Relaxed structures from a DFT study of these cases:
- triethylaluminium adsorbed on a full inhibitor layer of butanethiol (bound by BuSH → C4H9S* + ½ H2; 5.9 per nm²) on bare Mo(110)
- the reaction AlEt3 → C6H14Al* + H* (by C-H scission; AlEt3 = triethylaluminium) at a full inhibitor layer of butanethiol (bound by BuSH → C4H9S* + ½ H2; 5.9 per nm²) on bare Mo(110)
- the reaction AlEt3 → AlEt2* + Et* (AlEt3 = triethylaluminium) at a full inhibitor layer of butanethiol (bound by BuSH → C4H9S* + ½ H2; 5.9 per nm²) on bare Mo(110)
- the reaction [C4H9S]* + AlEt3 → Et* + [C4H9S]AlEt2 (AlEt3 = triethylaluminium) at a full inhibitor layer of butanethiol (bound by BuSH → C4H9S* + ½ H2; 5.9 per nm²) on bare Mo(110)
- triethylaluminium adsorbed on a full inhibitor layer of butanethiol (bound by BuSH → C4H9S* + ½ H2; 5.9 per nm²), less one molecule per cell, on bare Mo(110)
- the reaction AlEt3 → C6H14Al* + H* (by C-H scission; AlEt3 = triethylaluminium) at a full inhibitor layer of butanethiol (bound by BuSH → C4H9S* + ½ H2; 5.9 per nm²), less one molecule per cell, on bare Mo(110)
- the reaction [C4H9S]* + AlEt3 → Et* + [C4H9S]AlEt2 (AlEt3 = triethylaluminium) at a full inhibitor layer of butanethiol (bound by BuSH → C4H9S* + ½ H2; 5.9 per nm²), less one molecule per cell, on bare Mo(110)
- the reaction AlEt3 → AlEt2* + Et* (AlEt3 = triethylaluminium) at a full inhibitor layer of butanethiol (bound by BuSH → C4H9S* + ½ H2; 5.9 per nm²), less one molecule per cell, on bare Mo(110)

They can include metastable forms and reference structures, such as a clean host or a free molecule. Learned potentials proposed many of the starting structures, and made any amorphous part.

A slab (AlC42H96Mo88S9), relaxed in r2SCAN+rVV10 with the first 44 atoms held:
236
Lattice="12.9631 0 0 -6.1003 11.8623 0 0 0 30" pbc="T T F"
Mo 6.482 0 6
Mo 9.15 0.539 6
Mo 11.819 1.078 6
Mo 1.525 1.618 6
Mo 4.194 2.157 6
Mo 6.863 2.696 6
Mo 9.532 3.235 6
Mo -0.762 3.774 6
Mo 1.906 4.314 6
Mo 4.575 4.853 6
Mo 7.244 5.392 6
Mo -3.05 5.931 6
Mo -0.381 6.47 6
Mo 2.288 7.01 6
Mo 4.957 7.549 6
Mo 7.625 8.088 6
Mo -2.669 8.627 6
Mo 0 9.166 6
Mo 2.669 9.706 6
Mo 5.338 10.245 6
Mo -4.957 10.784 6
Mo -2.288 11.323 6
Mo 0 0 8.223
Mo 2.669 0.539 8.223
Mo 5.338 1.078 8.223
Mo 8.007 1.618 8.223
Mo 10.676 2.157 8.223
Mo 0.381 2.696 8.223
Mo 3.05 3.235 8.223
Mo 5.719 3.774 8.223
Mo 8.388 4.314 8.223
Mo -1.906 4.853 8.223
Mo 0.763 5.392 8.223
Mo 3.431 5.931 8.223
Mo 6.1 6.47 8.223
Mo 8.769 7.01 8.223
Mo -1.525 7.549 8.223
Mo 1.144 8.088 8.223
Mo 3.813 8.627 8.223
Mo 6.482 9.166 8.223
Mo -3.813 9.706 8.223
Mo -1.144 10.245 8.223
Mo 1.525 10.784 8.223
Mo 4.194 11.323 8.223
Mo 6.476 0.022 10.418
Mo 11.806 1.099 10.415
Mo 1.556 1.609 10.417
Mo 4.172 2.162 10.439
Mo 6.846 2.716 10.4
Mo -0.765 3.782 10.449
Mo 4.535 4.867 10.411
Mo 7.259 5.383 10.442
Mo 4.987 7.554 10.434
Mo 7.611 8.108 10.447
Mo 2.669 9.703 10.436
Mo -4.969 10.767 10.434
Mo 9.153 0.547 10.482
Mo 9.537 3.244 10.511
Mo 1.899 4.346 10.469
Mo 9.886 5.939 10.457
Mo -0.411 6.469 10.453
Mo 2.29 7.016 10.501
Mo -2.675 8.634 10.47
Mo 0.013 9.17 10.491
Mo 5.329 10.233 10.489
Mo -2.27 11.308 10.455
Mo 5.423 1.037 12.527
Mo 0.412 2.604 12.513
Mo 5.711 3.752 12.52
Mo 6.09 6.462 12.538
Mo 2.643 0.494 12.609
Mo 8.099 1.602 12.607
Mo 3.482 5.947 12.606
Mo 8.828 6.993 12.632
Mo 1.093 7.978 12.621
Mo -3.789 9.699 12.618
Mo 4.223 11.37 12.586
Mo -6.061 11.857 12.565
Mo 3.106 3.181 12.719
Mo 8.252 4.288 12.743
Mo -1.93 4.88 12.658
Mo 0.773 5.335 12.735
Mo -1.452 7.563 12.701
Mo -1.122 10.265 12.656
Mo 1.509 10.71 12.705
Mo 10.768 2.198 12.769
Mo 3.837 8.675 12.765
Mo 6.494 9.2 12.794
S -0.748 3.591 14.374
S 5.355 7.737 14.447
C -0.17 11.47 14.377
H 5.752 0.713 14.47
S 9.545 0.984 14.489
S 2.408 4.956 14.507
S 9.285 5.543 14.487
S 2.203 9.171 14.486
H 0.944 11.488 14.53
S 3.404 1.612 14.604
S 6.685 3.121 14.565
S 7.36 10.756 14.61
H -0.72 6.599 14.775
Al -2.638 8.692 14.802
C -1.302 7.287 15.414
C -0.764 10.984 15.69
H -1.847 11.081 15.654
H 1.366 1.149 15.823
H 4.675 3.416 15.821
H -2.092 6.652 15.816
H 12.278 0.488 15.947
H 5.671 4.865 15.937
H -0.498 9.95 15.883
H 3.328 10.621 15.939
H 5.278 10.851 15.864
C 5.687 3.776 16.019
H 2.086 6.817 15.952
C 2.272 1.708 16.053
H 8.858 2.647 16.05
H 2.013 2.762 16.144
H 7.52 5.33 16.069
C 1.99 5.747 16.134
C 8.474 5.84 16.149
H 8.294 6.912 16.14
C 2.385 10.11 16.115
H 1.602 10.859 16.068
C 6.267 11.267 16.06
H 7.888 1.197 16.172
C 8.916 1.562 16.153
H 10.741 3.469 16.199
C -1.204 3.852 16.167
H -1.253 4.937 16.239
H 0.929 5.531 16.245
C 4.912 8.007 16.239
H 0.506 8.164 16.17
H 3.905 7.599 16.305
H 4.841 9.089 16.328
H -3.731 10.318 16.31
H -4.519 8.813 16.404
C -3.524 9.264 16.502
H -0.422 11.586 16.547
C -0.426 7.763 16.559
H 3.109 0.099 17.21
H -0.292 2.196 17.223
H -0.171 6.947 17.249
H -0.897 8.532 17.161
C 3.003 1.185 17.28
H 4.027 1.575 17.278
H 6.241 2.154 17.284
C 6.236 3.25 17.329
C -0.371 3.283 17.298
H 0.648 3.666 17.257
H 2.832 4.186 17.345
C 2.764 5.277 17.348
H 3.794 5.636 17.299
H 5.868 6.36 17.254
C 5.788 7.445 17.343
H 6.803 7.835 17.26
H 9.745 0.051 17.426
C 9.655 1.137 17.396
H 10.673 1.525 17.386
H 7.282 3.548 17.437
H 9.372 4.349 17.418
C 9.234 5.431 17.393
H -2.729 5.871 17.396
H 2.089 8.352 17.364
C 6.846 10.871 17.408
C 2.336 9.408 17.468
H 6.943 9.786 17.463
H -5.096 11.251 17.482
C -3.039 9.115 17.941
H 3.33 9.436 17.916
H 0.346 10.009 18.048
H -2.186 9.771 18.147
H -2.723 8.099 18.192
C 1.36 10.059 18.447
H 4.438 3.308 18.502
H 1.601 11.123 18.526
H 12.061 0.582 18.579
H 1.307 1.182 18.602
H 7.867 1.299 18.566
C 2.34 1.535 18.602
C 8.913 1.606 18.649
H 10.914 3.333 18.638
C -1.018 3.692 18.626
C 5.46 3.686 18.566
H -1.094 4.785 18.648
H 5.368 4.775 18.571
H 1.056 5.393 18.642
C 2.092 5.745 18.641
H 2.024 6.835 18.635
H 8.347 6.96 18.586
H 5.04 10.97 18.581
C 6.061 11.358 18.62
H 2.275 2.623 18.699
H 8.885 2.699 18.667
H 7.521 5.426 18.682
C 8.511 5.883 18.653
H 4.155 7.466 18.739
C 5.187 7.825 18.702
H -3.823 9.393 18.662
H 5.12 8.914 18.751
H -2.98 11.725 19.738
C 3.086 0.954 19.795
H 4.117 1.312 19.821
H 1.03 8.394 19.8
C 1.4 9.422 19.829
H -0.251 2.131 19.944
H 6.192 2.144 19.913
C -0.32 3.219 19.894
C 6.087 3.231 19.877
C 2.777 5.303 19.93
C 9.262 5.575 19.94
C 5.924 7.343 19.946
C 6.703 10.961 19.941
H 9.47 0.002 20.004
C 9.478 1.094 19.966
H 0.693 3.612 19.973
H 7.083 3.657 20.016
H 2.853 4.216 19.999
H 3.788 5.702 20.006
H -2.728 6.075 19.955
H 5.985 6.255 20.001
H 6.944 7.727 19.988
H 6.808 9.879 20.021
H -5.263 11.391 20.042
H 10.508 1.421 20.12
H 9.442 4.504 20.06
H 2.42 9.395 20.225
H 0.781 9.974 20.538
H 2.613 1.227 20.742
H 5.473 3.532 20.73
H 8.884 1.46 20.806
H -0.875 3.555 20.774
H 2.217 5.652 20.8
H 8.7 5.917 20.812
H 5.403 7.689 20.842
H 6.104 11.301 20.79

A slab (AlC42H96Mo88S9), relaxed in r2SCAN+rVV10 with the first 44 atoms held:
236
Lattice="12.9631 0 0 -6.1003 11.8623 0 0 0 30" pbc="T T F"
Mo 6.482 0 6
Mo 9.15 0.539 6
Mo 11.819 1.078 6
Mo 1.525 1.618 6
Mo 4.194 2.157 6
Mo 6.863 2.696 6
Mo 9.532 3.235 6
Mo -0.762 3.774 6
Mo 1.906 4.314 6
Mo 4.575 4.853 6
Mo 7.244 5.392 6
Mo -3.05 5.931 6
Mo -0.381 6.47 6
Mo 2.288 7.01 6
Mo 4.957 7.549 6
Mo 7.625 8.088 6
Mo -2.669 8.627 6
Mo 0 9.166 6
Mo 2.669 9.706 6
Mo 5.338 10.245 6
Mo -4.957 10.784 6
Mo -2.288 11.323 6
Mo 0 0 8.223
Mo 2.669 0.539 8.223
Mo 5.338 1.078 8.223
Mo 8.007 1.618 8.223
Mo 10.676 2.157 8.223
Mo 0.381 2.696 8.223
Mo 3.05 3.235 8.223
Mo 5.719 3.774 8.223
Mo 8.388 4.314 8.223
Mo -1.906 4.853 8.223
Mo 0.763 5.392 8.223
Mo 3.431 5.931 8.223
Mo 6.1 6.47 8.223
Mo 8.769 7.01 8.223
Mo -1.525 7.549 8.223
Mo 1.144 8.088 8.223
Mo 3.813 8.627 8.223
Mo 6.482 9.166 8.223
Mo -3.813 9.706 8.223
Mo -1.144 10.245 8.223
Mo 1.525 10.784 8.223
Mo 4.194 11.323 8.223
Mo 11.816 1.105 10.411
Mo 1.556 1.618 10.432
Mo 6.842 2.732 10.393
Mo 4.527 4.865 10.41
Mo -0.414 6.466 10.42
Mo 4.983 7.562 10.437
Mo 5.357 10.243 10.427
Mo -4.964 10.76 10.439
Mo 6.483 0.017 10.472
Mo 9.142 0.539 10.458
Mo 4.187 2.151 10.463
Mo 9.545 3.254 10.509
Mo -0.776 3.768 10.479
Mo 1.888 4.332 10.452
Mo 7.255 5.39 10.454
Mo 9.885 5.927 10.46
Mo 2.273 7.016 10.457
Mo 7.614 8.083 10.493
Mo -2.669 8.631 10.457
Mo 0.036 9.215 10.501
Mo 2.678 9.702 10.473
Mo -2.26 11.313 10.474
Mo 8.062 1.641 12.537
Mo 5.737 3.795 12.515
Mo 4.283 11.319 12.509
Mo -6.046 11.843 12.547
Mo 2.638 0.48 12.592
Mo 5.431 1.075 12.644
Mo 0.377 2.63 12.566
Mo 0.774 5.399 12.647
Mo 3.485 5.992 12.573
Mo 6.021 6.436 12.616
Mo 8.845 6.993 12.633
Mo -1.461 7.555 12.574
Mo 1.088 8.014 12.595
Mo 3.827 8.687 12.631
Mo -3.737 9.67 12.648
Mo -1.122 10.262 12.637
Mo 8.324 4.321 12.744
Mo -1.882 4.825 12.719
Mo 10.68 2.093 12.78
Mo 3.045 3.201 12.759
Mo 6.484 9.122 12.804
Mo 1.627 10.808 12.953
S 9.243 0.627 14.392
S 2.364 4.951 14.419
S 6.571 2.967 14.549
S -0.981 3.331 14.469
S 2.31 9.016 14.469
C -0.305 11.318 14.465
H 5.739 0.555 14.648
S 3.305 1.596 14.596
S 7.345 10.714 14.563
S 9.366 5.572 14.667
S 6.554 7.483 14.715
H 0.752 11.12 14.798
Al -2.737 7.902 15.025
H -0.72 6.234 15.237
H -0.1 7.837 15.195
H -2.235 10.942 15.339
C -0.906 7.236 15.634
C -1.19 10.733 15.561
H 1.208 1.12 15.706
H 4.383 7.031 15.7
H -1.067 9.656 15.651
H 5.229 10.599 15.725
H 4.545 3.265 15.809
H 12.123 0.292 15.931
C 2.12 1.629 16.012
H 8.654 2.207 16.04
C 5.575 3.527 16.046
H 7.428 5.397 16.046
H 1.729 6.524 16.04
C 5.258 7.593 16.034
C 6.177 11.073 15.987
H 7.642 0.79 16.136
C 8.68 1.121 16.1
H 5.651 4.614 16.059
C 1.833 5.444 16.128
H 4.994 8.645 16.085
H -3.855 9.857 16.062
H 1.887 2.68 16.172
H 8.481 3.991 16.227
H 0.825 5.036 16.207
C 8.451 5.077 16.223
H 10.455 3.228 16.299
C -1.482 3.593 16.253
H -1.508 4.679 16.332
C 2.514 9.129 16.317
H 3.435 9.699 16.441
H 8.285 8.425 16.474
C -3.681 8.872 16.496
H -0.965 11.17 16.544
H 2.716 8.109 16.645
H 0.449 9.269 16.837
H 1.284 10.798 16.882
C 1.386 9.736 17.113
H -3.273 11.77 17.087
C 2.789 0.992 17.221
H 5.974 1.781 17.221
C -0.743 7.249 17.157
C 9.462 0.654 17.3
H 10.459 1.092 17.285
H 3.835 1.316 17.26
H -0.583 1.918 17.285
C 6.06 2.87 17.322
H 0.374 3.373 17.328
H 2.836 3.95 17.303
C 2.679 5.03 17.314
H 3.673 5.478 17.25
H 6.84 9.549 17.34
C 6.741 10.635 17.325
H 3.496 11.436 17.273
C -0.651 3.004 17.373
H 5.863 6.032 17.392
C 5.794 7.122 17.379
H -5.203 11.016 17.414
H 7.12 3.078 17.456
H 10.107 5.507 17.499
C 9.032 5.677 17.48
H 8.895 6.755 17.461
H 0.285 7.044 17.46
H 6.822 7.48 17.507
H -1.013 8.207 17.59
H -1.37 6.51 17.657
C -3.228 9.082 17.941
H -2.36 9.746 17.994
H 11.918 0.302 18.528
H 7.717 0.622 18.54
H 1.089 0.966 18.539
C 2.121 1.319 18.548
H 8.558 2.139 18.545
H 4.275 2.994 18.513
H 3.953 7.206 18.513
H -2.953 8.163 18.46
H -4.016 9.555 18.541
H 4.93 10.672 18.488
C 5.942 11.08 18.543
C 8.718 1.059 18.575
C 5.315 3.314 18.577
H 5.284 4.406 18.61
H 0.956 5.061 18.601
C 1.985 5.434 18.62
H 1.89 6.523 18.645
C 4.975 7.586 18.58
H 4.886 8.675 18.551
C 1.611 9.567 18.614
H 2.057 2.405 18.659
H 10.648 3.052 18.733
C -1.279 3.404 18.712
H -1.338 4.497 18.746
H 8.649 4.042 18.818
C 8.448 5.116 18.77
H 7.361 5.223 18.766
H 1.764 8.507 18.838
H 2.542 10.066 18.898
H 0.17 11.107 19.161
H -0.436 9.466 19.324
C 0.45 10.09 19.451
C 2.863 0.724 19.737
H -3.181 11.498 19.658
H 3.886 1.099 19.786
C 9.373 0.712 19.905
H 6.01 1.699 19.858
C 5.927 2.789 19.87
C 2.665 4.976 19.904
C 5.597 7.163 19.906
H 6.728 9.591 19.908
C 6.577 10.669 19.863
H 10.348 1.188 20.013
H -0.461 1.83 19.985
C -0.55 2.917 19.958
H 6.929 3.189 20.03
H 0.459 3.327 20.018
H 2.743 3.888 19.962
H 3.672 5.379 19.991
C 9.026 5.786 20.01
H 5.642 6.076 20.005
H 8.826 6.86 20.006
H 6.624 7.526 19.987
H -5.412 11.139 19.997
H 3.418 11.501 20.031
H -2.852 5.659 20.057
H 0.699 10.105 20.514
H 2.373 0.97 20.682
H 8.744 1.056 20.729
H 5.315 3.064 20.733
H 5.948 10.954 20.71
H 2.096 5.313 20.774
H 5.035 7.552 20.757
H -1.087 3.228 20.857
H 8.6 5.37 20.925

A slab (C36H81Mo88S9), relaxed in r2SCAN+rVV10 with the first 44 atoms held:
214
Lattice="12.9631 0 0 -6.1003 11.8623 0 0 0 27.5" pbc="T T F"
Mo 6.482 0 6
Mo 9.15 0.539 6
Mo 11.819 1.078 6
Mo 1.525 1.618 6
Mo 4.194 2.157 6
Mo 6.863 2.696 6
Mo 9.532 3.235 6
Mo -0.762 3.774 6
Mo 1.906 4.314 6
Mo 4.575 4.853 6
Mo 7.244 5.392 6
Mo -3.05 5.931 6
Mo -0.381 6.47 6
Mo 2.288 7.01 6
Mo 4.957 7.549 6
Mo 7.625 8.088 6
Mo -2.669 8.627 6
Mo 0 9.166 6
Mo 2.669 9.706 6
Mo 5.338 10.245 6
Mo -4.957 10.784 6
Mo -2.288 11.323 6
Mo 0 0 8.223
Mo 2.669 0.539 8.223
Mo 5.338 1.078 8.223
Mo 8.007 1.618 8.223
Mo 10.676 2.157 8.223
Mo 0.381 2.696 8.223
Mo 3.05 3.235 8.223
Mo 5.719 3.774 8.223
Mo 8.388 4.314 8.223
Mo -1.906 4.853 8.223
Mo 0.763 5.392 8.223
Mo 3.431 5.931 8.223
Mo 6.1 6.47 8.223
Mo 8.769 7.01 8.223
Mo -1.525 7.549 8.223
Mo 1.144 8.088 8.223
Mo 3.813 8.627 8.223
Mo 6.482 9.166 8.223
Mo -3.813 9.706 8.223
Mo -1.144 10.245 8.223
Mo 1.525 10.784 8.223
Mo 4.194 11.323 8.223
Mo 6.503 0.009 10.419
Mo 9.132 0.55 10.441
Mo 11.799 1.1 10.415
Mo 6.837 2.732 10.432
Mo 1.89 4.326 10.445
Mo -0.429 6.455 10.439
Mo 7.599 8.099 10.446
Mo -2.661 8.61 10.422
Mo 5.356 10.244 10.419
Mo -4.953 10.781 10.434
Mo 1.562 1.615 10.482
Mo 4.19 2.151 10.467
Mo 9.551 3.251 10.502
Mo -0.761 3.749 10.457
Mo 4.54 4.848 10.467
Mo 7.239 5.381 10.457
Mo 9.898 5.932 10.454
Mo 2.283 7.017 10.454
Mo 4.984 7.556 10.453
Mo 0.011 9.189 10.473
Mo 2.684 9.707 10.478
Mo -2.268 11.318 10.466
Mo -3.734 9.685 12.547
Mo 4.289 11.315 12.545
Mo 6.865 11.847 12.55
Mo 5.341 1.036 12.599
Mo 7.977 1.623 12.554
Mo 0.35 2.643 12.594
Mo 5.781 3.796 12.648
Mo 0.797 5.404 12.594
Mo 3.514 6.006 12.602
Mo 8.781 6.962 12.559
Mo -1.464 7.599 12.64
Mo 1.071 8.019 12.598
Mo 3.816 8.682 12.635
Mo -1.113 10.245 12.58
Mo 2.638 0.493 12.736
Mo 10.63 2.085 12.749
Mo 8.35 4.325 12.693
Mo 6.073 6.484 12.674
Mo 6.532 9.146 12.734
Mo 3.026 3.224 12.795
Mo -1.887 4.801 12.792
Mo 1.57 10.81 12.755
S 9.149 0.531 14.348
S -4.904 10.819 14.334
S 3.902 1.671 14.442
S 2.302 4.954 14.396
S -2.713 6.461 14.379
S 2.188 9.108 14.38
S -1.094 3.25 14.484
S 7.089 3.504 14.695
S 6.528 7.723 14.757
H 4.298 7.313 15.624
H 4.783 9.003 15.807
C 5.113 7.969 15.941
H 7.128 5.554 16.018
H 1.228 6.248 16.042
H 7.67 0.015 16.118
C 8.572 0.63 16.112
H 0.742 4.56 16.12
C 1.606 5.224 16.082
C -3.225 6.386 16.146
H -0.223 8.622 16.119
H 6.502 10.663 16.109
C -5.407 10.956 16.114
H 3.15 0.245 16.179
C 3.343 1.318 16.164
H 8.262 1.671 16.217
H 5.642 4.633 16.245
C 6.733 4.555 16.192
H 8.847 7.019 16.185
C 1.903 8.907 16.181
H 0.274 10.287 16.232
H 0.752 0.163 16.328
H 2.394 1.851 16.278
H 10.331 2.921 16.302
C -1.61 3.307 16.273
H 9.42 5.351 16.285
H 2.16 7.877 16.433
H -1.636 4.369 16.515
C 0.505 9.281 16.604
H 2.636 9.552 16.667
H 8.237 9.078 16.893
H 5.285 1.144 17.05
H -0.698 1.505 17.035
H -1.223 6.345 16.98
H -3.539 10.361 17.016
H 10.456 0.814 17.129
H 4.618 2.761 17.127
H 0.346 2.903 17.087
H 3.463 5.58 17.112
H -2.052 7.883 17.141
C -4.609 10.144 17.111
H 3.763 11.039 17.054
C 9.546 0.216 17.191
C 4.355 1.701 17.22
C -0.691 2.58 17.235
C 2.546 4.993 17.243
C -2.201 6.8 17.184
H 8.399 3.788 17.317
H 2.851 3.942 17.266
C 7.313 3.905 17.439
C 5.547 7.703 17.373
H 6.916 2.89 17.547
H 5.738 6.636 17.502
H 6.502 8.205 17.565
C 0.38 9.238 18.127
H 4.279 9.208 18.231
H -1.699 9.836 18.188
H 3.604 7.599 18.305
H -0.556 11.161 18.347
C 4.536 8.161 18.419
H 10.078 5.298 18.543
H 1.618 6.429 18.545
H 0.229 8.205 18.454
C -5.09 10.478 18.523
C 8.899 0.406 18.564
C 3.81 1.419 18.617
H 0.919 4.828 18.636
C 1.873 5.363 18.563
H 7.4 5.713 18.604
C -2.704 6.378 18.563
H 1.326 9.562 18.579
C -0.744 10.124 18.632
H 6.781 10.368 18.559
H 1.819 11.775 18.569
H 3.534 0.362 18.691
H 8.693 1.473 18.704
C -1.105 2.857 18.679
C 7.046 4.685 18.723
H 9.28 6.837 18.732
H -4.89 11.538 18.709
H 2.876 1.979 18.75
H 10.832 2.502 18.835
H -1.14 3.941 18.833
H 5.962 4.757 18.879
H 8.289 8.577 19.479
H -0.126 1.148 19.592
H 5.723 1.22 19.616
H 0.841 2.621 19.6
H -0.787 6.283 19.579
C -4.455 9.638 19.621
H -3.37 9.754 19.631
H 10.748 0.299 19.697
C 4.789 1.779 19.723
C -0.175 2.233 19.708
H 5.039 2.841 19.69
H 3.692 5.57 19.72
C -1.779 6.719 19.721
H -0.849 10.089 19.72
H 3.731 10.659 19.685
C 3.638 11.746 19.722
H 8.789 4.005 19.819
C 2.73 5.057 19.781
H -1.656 7.798 19.824
C 5.06 8.017 19.843
H 2.932 3.987 19.861
C 7.704 4.058 19.945
H 5.415 7 20.033
H 5.9 8.691 20.019
H 7.344 3.041 20.112
H 4.289 8.243 20.583
H -4.83 9.925 20.606
H 9.295 0.146 20.685
H 4.382 1.561 20.712
H -0.506 2.445 20.727
H 2.242 5.373 20.706
H -2.179 6.338 20.664
H 7.504 4.636 20.851

A slab (AlC38H87Mo88S8), relaxed in r2SCAN+rVV10 with the first 44 atoms held:
222
Lattice="12.9631 0 0 -6.1003 11.8623 0 0 0 30" pbc="T T F"
Mo 6.482 0 6
Mo 9.15 0.539 6
Mo 11.819 1.078 6
Mo 1.525 1.618 6
Mo 4.194 2.157 6
Mo 6.863 2.696 6
Mo 9.532 3.235 6
Mo -0.762 3.774 6
Mo 1.906 4.314 6
Mo 4.575 4.853 6
Mo 7.244 5.392 6
Mo -3.05 5.931 6
Mo -0.381 6.47 6
Mo 2.288 7.01 6
Mo 4.957 7.549 6
Mo 7.625 8.088 6
Mo -2.669 8.627 6
Mo 0 9.166 6
Mo 2.669 9.706 6
Mo 5.338 10.245 6
Mo -4.957 10.784 6
Mo -2.288 11.323 6
Mo 0 0 8.223
Mo 2.669 0.539 8.223
Mo 5.338 1.078 8.223
Mo 8.007 1.618 8.223
Mo 10.676 2.157 8.223
Mo 0.381 2.696 8.223
Mo 3.05 3.235 8.223
Mo 5.719 3.774 8.223
Mo 8.388 4.314 8.223
Mo -1.906 4.853 8.223
Mo 0.763 5.392 8.223
Mo 3.431 5.931 8.223
Mo 6.1 6.47 8.223
Mo 8.769 7.01 8.223
Mo -1.525 7.549 8.223
Mo 1.144 8.088 8.223
Mo 3.813 8.627 8.223
Mo 6.482 9.166 8.223
Mo -3.813 9.706 8.223
Mo -1.144 10.245 8.223
Mo 1.525 10.784 8.223
Mo 4.194 11.323 8.223
Mo 9.146 0.542 10.448
Mo 11.794 1.095 10.426
Mo 1.537 1.594 10.445
Mo 6.836 2.724 10.442
Mo 1.883 4.337 10.435
Mo 7.254 5.376 10.436
Mo -3.058 5.948 10.44
Mo 7.608 8.091 10.449
Mo 2.658 9.725 10.44
Mo 5.363 10.222 10.427
Mo -2.306 11.337 10.428
Mo 0.393 11.845 10.438
Mo 4.184 2.161 10.459
Mo 9.543 3.231 10.463
Mo -0.772 3.773 10.464
Mo 4.551 4.856 10.464
Mo -0.38 6.47 10.481
Mo 2.297 7.001 10.456
Mo 4.964 7.544 10.459
Mo -2.657 8.615 10.456
Mo 0.013 9.165 10.464
Mo -4.948 10.781 10.462
Mo 7.99 1.61 12.545
Mo 5.327 1.047 12.567
Mo 0.374 2.654 12.569
Mo 3.075 3.251 12.599
Mo 8.4 4.325 12.647
Mo -1.933 4.799 12.601
Mo 6.135 6.481 12.586
Mo 8.779 6.978 12.635
Mo 1.136 8.064 12.625
Mo 3.839 8.653 12.566
Mo -3.796 9.698 12.574
Mo -1.132 10.243 12.58
Mo 4.237 11.277 12.576
Mo 6.851 11.857 12.585
Mo 10.658 2.115 12.689
Mo 5.763 3.754 12.713
Mo 0.816 5.415 12.664
Mo 3.4 5.894 12.682
Mo -1.536 7.554 12.704
Mo 6.509 9.166 12.69
Mo 1.539 10.799 12.749
Mo 2.654 0.521 12.788
S 9.13 0.493 14.334
S 4.67 7.277 14.341
S 4.01 1.973 14.386
S -0.408 4.06 14.351
S 0.205 9.492 14.418
S -4.849 11 14.423
S -2.846 6.705 14.636
S 7.254 3.648 14.694
H 7.388 5.902 15.633
H -2.661 8.903 15.657
H 1.866 4.634 16.002
C -2.917 7.915 16.047
H 0.396 11.227 16.02
H 0.919 0.816 16.067
H 4.063 3.589 16.104
C 7.244 4.904 16.058
C 9.178 0.604 16.179
H 11.289 0.975 16.229
C 3.965 2.502 16.173
C -0.219 4.155 16.184
C 4.512 7.249 16.177
C 0.228 10.155 16.154
C -5.06 11.597 16.185
H 10.298 2.417 16.411
H 3.454 7.425 16.39
H -3.959 7.931 16.386
H 6.411 8.232 16.355
H 8.236 1.08 16.468
H 6.019 2.043 16.535
H 2.958 2.267 16.531
H -0.175 3.112 16.507
H 6.25 4.846 16.512
H 0.865 5.991 16.472
H 4.773 6.234 16.482
H -0.786 10.012 16.535
H 6.954 11.172 16.524
H 3.087 11.432 16.528
H -1.144 4.6 16.56
H 9.298 4.671 16.611
C 1.012 4.917 16.63
H 5.031 9.283 16.63
H 2.248 9.573 16.564
H -2.966 11.503 16.631
C 10.378 1.364 16.701
H -0.95 7.451 16.74
C 5.42 8.275 16.828
C 5.055 1.909 17.041
C 8.312 4.534 17.072
C -1.974 7.434 17.134
C 1.267 9.527 17.054
C -3.917 11.245 17.112
H 4.906 0.83 17.157
H 1.051 8.461 17.193
H 8.225 3.465 17.305
H -3.897 10.164 17.274
H -2.195 6.384 17.355
H 3.374 5.289 17.97
C 1.315 4.604 18.093
C 10.467 1.221 18.22
H 1.497 3.526 18.179
H 8.345 6.396 18.159
H -1.816 9.281 18.23
H 1.441 11.311 18.241
H 2.106 1.186 18.283
H 5.24 3.662 18.264
C 5.559 8.029 18.326
H -0.381 1.652 18.407
C 5.092 2.585 18.411
C 8.214 5.328 18.369
C -2.046 8.231 18.429
C 1.314 10.236 18.407
C 2.062 0.104 18.455
H 10.546 0.156 18.466
H 6 7.041 18.479
C 2.515 5.359 18.641
H 7.416 9.115 18.588
H 9.526 1.562 18.67
H -1.421 3.05 18.671
H 0.433 4.81 18.711
C 11.633 1.976 18.84
H 7.166 2.136 18.838
H 7.203 5.218 18.778
H 2.3 6.419 18.798
H 4.567 7.99 18.786
H -3.076 8.215 18.807
H 3.404 9.88 18.828
H 4.116 2.479 18.901
H 0.348 10.119 18.909
H 5.974 10.081 18.903
H -5.027 11.772 18.884
H 10.244 4.944 19.03
C 6.41 9.083 19.018
H -1.969 11.62 19.014
H -0.07 7.672 19.136
C 6.187 2.045 19.318
C 2.432 9.727 19.302
C 9.223 4.872 19.414
H 6.029 0.989 19.547
C -1.103 7.691 19.496
H 2.326 8.656 19.498
C -2.966 11.561 19.459
H 2.851 4.912 19.588
H 9.051 3.829 19.691
H -1.373 6.67 19.773
H -3.114 10.534 19.798
H 11.688 1.811 19.919
H 6.508 8.884 20.088
H 5.346 5.225 20.181
H 3.124 0.348 20.336
H 6.228 2.591 20.263
H 9.166 5.474 20.324
H 2.446 10.241 20.266
H 1.257 2.828 20.383
H -1.125 8.297 20.404
H 6.421 6.326 21.032
H 4.098 7.284 21.079
H 3.631 2.984 21.236
C 5.552 5.673 21.159
C 1.49 2.649 21.436
H 0.284 5.926 21.352
H 1.522 1.563 21.574
H 1.337 8.215 21.634
C 4.324 6.41 21.706
C 2.795 3.344 21.85
H 5.855 4.855 21.818
Al 2.698 5.312 21.844
H 0.636 3.018 22.011
C 0.953 6.14 22.197
C 0.963 7.645 22.487
H 4.555 6.837 22.691
H -0.032 8.035 22.723
H 3.059 3.043 22.875
H 0.497 5.6 23.038
H 1.611 7.888 23.334
